Relaxed surfaces of CoMn (Pm-3m)

Miller indices refer to the conventional cell with roughly a = 2.9 Å. A slab's termination, or an adsorbate's site, needn't be the most stable one. Unless it was free, the lattice is the bulk crystal's, which may come from another functional.

A (110) slab (4 Co and 4 Mn atoms, net moment 16.9 μB), relaxed in RPBE:
8
Lattice="2.8807 0 0 0 4.0739 0 0 0 20.3908" pbc="T T F"
Mn 1.44 2.037 7.116
Co 0 0 7.278
Mn 1.44 0 9.179
Co 0 2.037 9.201
Co 0 0 11.19
Mn 1.44 2.037 11.212
Co 0 2.037 13.113
Mn 1.44 0 13.275

A (110) slab with H added as an adsorbate (8 Co, 1 H and 8 Mn atoms, net moment 34.1 μB), relaxed in RPBE with the first 8 atoms held:
17
Lattice="2.8807 4.0739 0 -2.8807 4.0739 0 0 0 20.3908" pbc="T T F"
Mn -1.44 2.037 5.866
Mn 1.44 2.037 5.866
Co 0 0 6.028
Co 0 4.074 6.028
Mn -1.44 4.074 7.929
Mn 1.44 4.074 7.929
Co 0 2.037 7.951
Co 0 6.111 7.951
Co 0 4.072 9.939
Co 0 0.005 9.963
Mn -1.441 6.106 9.965
Mn 1.441 6.106 9.965
Co 0 2.047 11.926
Co 0 6.145 11.876
Mn -1.431 4.078 12.022
Mn 1.431 4.078 12.022
H 0 3.338 13

A (110) slab with H added as an adsorbate (8 Co, 1 H and 8 Mn atoms, net moment 33.3 μB), relaxed in RPBE with the first 8 atoms held:
17
Lattice="2.8807 4.0739 0 -2.8807 4.0739 0 0 0 20.3908" pbc="T T F"
Mn -1.44 2.037 5.866
Mn 1.44 2.037 5.866
Co 0 0 6.028
Co 0 4.074 6.028
Mn -1.44 4.074 7.929
Mn 1.44 4.074 7.929
Co 0 2.037 7.951
Co 0 6.111 7.951
Mn -1.44 2.036 9.932
Co 0 0.001 9.95
Co 0 4.075 9.95
Mn -1.44 6.109 9.987
Co -0.09 2.047 11.873
Co 0.09 6.121 11.873
Mn 1.44 4.015 12.063
Mn -1.44 4.151 12.05
H -1.44 2.405 12.896

A (110) slab (8 Co and 8 Mn atoms, net moment 33.8 μB), relaxed in RPBE with the first 8 atoms held:
16
Lattice="2.8807 4.0739 0 -2.8807 4.0739 0 0 0 20.3908" pbc="T T F"
Mn -1.44 2.037 5.866
Mn 1.44 2.037 5.866
Co 0 0 6.028
Co 0 4.074 6.028
Mn -1.44 4.074 7.929
Mn 1.44 4.074 7.929
Co 0 2.037 7.951
Co 0 6.111 7.951
Co 0 0.001 9.942
Co 0 4.075 9.942
Mn -1.44 2.038 9.962
Mn 1.44 2.038 9.962
Co 0 2.04 11.865
Co 0 6.114 11.864
Mn -1.44 4.076 12.028
Mn 1.44 4.076 12.028
